Relaxed structures: Fm-3m SrO(100) on P42/mnm MnF2(100)

6 cells of SrO(100) on 5 of MnF2(100), with [01-3] along [012]; the film is strained by +1.0% and −1.0% in the plane and +0.2% along its normal. The learned potential PET-MAD placed the film on the substrate, for up to three pairs of terminations. DFT then relaxed up to 6 Å on each side of the interface, with the rest of the substrate held and the rest of the film rigid, and the same atoms of each slab alone.

The interface (80 F, 40 Mn, 42 O and 42 Sr atoms), relaxed in r2SCAN+rVV10:
204
Lattice="-6.5793 4.8354 0 -3.2897 -9.6708 0 0 0 50.4" pbc="T T F"
F -3.29 -8.201 6.79
F -6.579 -3.366 6.79
F -3.29 -3.366 6.79
F -6.579 1.47 6.79
F -3.29 1.47 6.79
Mn -4.935 -7.253 7.738
Mn -8.224 -2.418 7.738
Mn -4.935 -2.418 7.738
Mn -1.645 -2.418 7.738
Mn -4.935 2.418 7.738
F -6.579 -6.305 8.686
F -3.29 -6.305 8.686
F -6.579 -1.47 8.686
F -3.29 -1.47 8.686
F -6.579 3.366 8.686
F -8.224 -3.887 9.208
F -4.935 -3.887 9.208
F -1.645 -3.887 9.208
F -4.934 0.948 9.208
F -1.645 0.948 9.208
Mn -6.579 -4.835 10.156
Mn -3.29 -4.835 10.156
Mn -6.579 0 10.156
Mn -3.29 0 10.156
Mn 0 0 10.156
F -8.224 -5.783 11.104
F -4.935 -5.783 11.104
F -8.224 -0.948 11.104
F -4.935 -0.948 11.104
F -1.645 -0.948 11.104
F -3.29 -8.201 11.626
F -6.579 -3.366 11.626
F -3.29 -3.366 11.626
F -6.579 1.47 11.626
F -3.29 1.47 11.626
Mn -4.935 -7.253 12.574
Mn -8.224 -2.418 12.574
Mn -4.935 -2.418 12.574
Mn -1.645 -2.418 12.574
Mn -4.935 2.418 12.574
F -6.579 -6.305 13.522
F -3.29 -6.305 13.522
F -6.579 -1.47 13.522
F -3.29 -1.47 13.522
F -6.579 3.366 13.522
F -8.224 -3.887 14.043
F -4.935 -3.887 14.043
F -1.645 -3.887 14.043
F -4.934 0.948 14.043
F -1.645 0.948 14.043
Mn -6.579 -4.835 14.991
Mn -3.29 -4.835 14.991
Mn -6.579 0 14.991
Mn -3.29 0 14.991
Mn 0 0 14.991
F -8.224 -5.783 15.94
F -4.935 -5.783 15.94
F -8.224 -0.948 15.94
F -4.935 -0.948 15.94
F -1.645 -0.948 15.94
F -3.29 -8.201 16.461
F -6.579 -3.366 16.461
F -3.29 -3.366 16.461
F -6.579 1.47 16.461
F -3.29 1.47 16.461
Mn -4.935 -7.253 17.409
Mn -8.224 -2.418 17.409
Mn -4.935 -2.418 17.409
Mn -1.645 -2.418 17.409
Mn -4.935 2.418 17.409
F -6.579 -6.305 18.357
F -3.29 -6.305 18.357
F -6.579 -1.47 18.357
F -3.29 -1.47 18.357
F -6.579 3.366 18.357
F -8.224 -3.887 18.879
F -4.935 -3.887 18.879
F -1.645 -3.887 18.879
F -4.934 0.948 18.879
F -1.645 0.948 18.879
Mn -6.579 -4.835 19.827
Mn -3.29 -4.835 19.827
Mn -6.579 0 19.827
Mn -3.29 0 19.827
Mn 0 0 19.827
F -1.646 -1.022 20.596
F -8.219 -5.789 20.735
F -4.942 -5.829 20.747
F -8.221 -1.01 20.749
F -4.937 -1.018 20.709
F -6.43 1.463 21.303
F -3.338 -8.276 21.406
F -3.35 -3.457 21.36
F -6.63 -3.435 21.369
F -3.256 1.419 21.421
Mn -1.595 -2.425 22.018
Mn -4.994 -2.421 22.23
Mn -8.269 -2.513 22.314
Mn -4.834 2.578 22.316
Mn -4.938 -7.161 22.366
F -3.255 -1.383 22.93
F -6.624 3.492 23.023
F -3.221 -6.131 23.085
F -6.658 -1.375 23.077
F -6.517 -6.102 23.221
F -1.548 -3.746 23.52
F -4.906 1.136 23.82
F -5.013 -3.599 23.922
F -1.599 1.049 23.885
F -8.365 -3.705 24.105
Mn -3.252 -4.568 24.424
Mn -3.315 -0.05 24.444
Mn -6.541 0.062 24.512
Mn -6.594 4.603 24.735
Mn -6.557 -4.698 25.26
F -4.971 -0.999 25.291
F -4.617 -5.624 25.446
F -4.942 3.615 25.362
F -1.815 -0.944 25.467
F -8.176 0.028 25.677
O -6.665 -4.314 27.19
Sr -5.792 -1.885 27.706
Sr -4.26 2.822 27.736
Sr -4.109 -5.238 27.834
Sr -7.548 1.271 27.849
Sr -9.163 -3.526 27.872
Sr -2.521 -0.373 27.868
O -5.057 0.512 27.895
O -5.027 -7.642 27.956
O -3.405 -2.804 27.959
O -6.652 3.726 27.951
O -8.301 -1.235 28.075
Sr -5.04 -7.597 30.402
O -4.261 -5.173 30.394
Sr -6.657 -4.363 30.446
O -9.086 -3.586 30.383
Sr -3.391 -2.762 30.408
O -5.838 -1.98 30.367
Sr -8.286 -1.146 30.439
O -2.566 -0.344 30.405
Sr -5.027 0.466 30.382
O -7.484 1.274 30.4
O -4.186 2.925 30.35
Sr -6.661 3.684 30.406
O -5.022 -7.594 32.976
Sr -4.199 -5.177 32.976
O -6.666 -4.371 32.976
Sr -9.134 -3.565 32.976
O -3.377 -2.759 32.976
Sr -5.844 -1.953 32.976
O -8.311 -1.147 32.976
Sr -2.554 -0.341 32.976
O -5.022 0.465 32.976
Sr -7.489 1.271 32.976
Sr -4.199 2.882 32.976
O -6.666 3.688 32.976
Sr -5.022 -7.594 35.557
O -4.199 -5.177 35.557
Sr -6.666 -4.371 35.557
O -9.134 -3.565 35.557
Sr -3.377 -2.759 35.557
O -5.844 -1.953 35.557
Sr -8.311 -1.147 35.557
O -2.554 -0.341 35.557
Sr -5.022 0.465 35.557
O -7.489 1.271 35.557
O -4.199 2.882 35.557
Sr -6.666 3.688 35.557
O -5.022 -7.594 38.137
Sr -4.199 -5.177 38.137
O -6.666 -4.371 38.137
Sr -9.134 -3.565 38.137
O -3.377 -2.759 38.137
Sr -5.844 -1.953 38.137
O -8.311 -1.147 38.137
Sr -2.554 -0.341 38.137
O -5.022 0.465 38.137
Sr -7.489 1.271 38.137
Sr -4.199 2.882 38.137
O -6.666 3.688 38.137
Sr -5.021 -7.595 40.718
O -4.202 -5.177 40.717
Sr -6.666 -4.371 40.718
O -9.137 -3.565 40.717
Sr -3.376 -2.759 40.718
O -5.847 -1.953 40.717
Sr -8.311 -1.148 40.718
O -2.558 -0.341 40.717
Sr -5.021 0.464 40.718
O -7.492 1.27 40.717
O -4.202 2.882 40.717
Sr -6.666 3.688 40.718
O -5.023 -7.6 43.198
O -6.668 -4.377 43.198
O -3.378 -2.765 43.198
O -8.312 -1.153 43.198
O -5.023 0.459 43.198
O -6.668 3.682 43.198
Sr -4.201 -5.179 43.267
Sr -9.135 -3.567 43.267
Sr -5.845 -1.955 43.267
Sr -2.556 -0.344 43.267
Sr -7.49 1.268 43.267
Sr -4.201 2.88 43.267

The strained slab of Fm-3m SrO(100) alone (42 O and 42 Sr atoms), relaxed in r2SCAN+rVV10:
84
Lattice="-6.5793 4.8354 0 -3.2897 -9.6708 0 0 0 28.8" pbc="T T F"
Sr -4.177 -5.111 6.706
Sr -9.111 -3.499 6.706
Sr -5.822 -1.888 6.706
Sr -2.532 -0.276 6.706
Sr -7.466 1.336 6.706
Sr -4.177 2.948 6.706
O -4.999 -7.53 6.764
O -6.644 -4.306 6.764
O -3.354 -2.695 6.764
O -8.289 -1.083 6.764
O -4.999 0.529 6.764
O -6.644 3.753 6.764
O -4.177 -5.111 9.225
O -9.111 -3.499 9.225
O -5.822 -1.887 9.225
O -2.532 -0.275 9.225
O -7.466 1.336 9.225
O -4.177 2.948 9.225
Sr -4.999 -7.528 9.25
Sr -6.644 -4.305 9.25
Sr -3.354 -2.693 9.25
Sr -8.289 -1.081 9.25
Sr -4.999 0.531 9.25
Sr -6.644 3.754 9.25
O -4.998 -7.528 11.82
Sr -4.176 -5.11 11.82
O -6.643 -4.304 11.82
Sr -9.11 -3.498 11.82
O -3.353 -2.692 11.82
Sr -5.821 -1.886 11.82
O -8.288 -1.08 11.82
Sr -2.531 -0.274 11.82
O -4.998 0.532 11.82
Sr -7.465 1.337 11.82
Sr -4.176 2.949 11.82
O -6.643 3.755 11.82
Sr -4.998 -7.528 14.4
O -4.176 -5.11 14.4
Sr -6.643 -4.304 14.4
O -9.11 -3.498 14.4
Sr -3.353 -2.692 14.4
O -5.821 -1.886 14.4
Sr -8.288 -1.08 14.4
O -2.531 -0.274 14.4
Sr -4.998 0.532 14.4
O -7.465 1.337 14.4
O -4.176 2.949 14.4
Sr -6.643 3.755 14.4
O -4.998 -7.528 16.981
Sr -4.176 -5.11 16.981
O -6.643 -4.304 16.981
Sr -9.11 -3.498 16.981
O -3.353 -2.692 16.981
Sr -5.821 -1.886 16.981
O -8.288 -1.08 16.981
Sr -2.531 -0.274 16.981
O -4.998 0.532 16.981
Sr -7.465 1.337 16.981
Sr -4.176 2.949 16.981
O -6.643 3.755 16.981
Sr -4.998 -7.528 19.561
O -4.179 -5.11 19.56
Sr -6.643 -4.304 19.561
O -9.114 -3.498 19.56
Sr -3.353 -2.692 19.561
O -5.824 -1.886 19.56
Sr -8.287 -1.081 19.561
O -2.534 -0.274 19.56
Sr -4.998 0.531 19.561
O -7.469 1.337 19.56
O -4.179 2.949 19.56
Sr -6.643 3.755 19.561
O -4.999 -7.533 22.041
O -6.644 -4.31 22.041
O -3.354 -2.698 22.041
O -8.289 -1.086 22.041
O -4.999 0.526 22.041
O -6.644 3.749 22.041
Sr -4.177 -5.112 22.11
Sr -9.112 -3.5 22.11
Sr -5.822 -1.889 22.11
Sr -2.532 -0.277 22.11
Sr -7.467 1.335 22.11
Sr -4.177 2.947 22.11
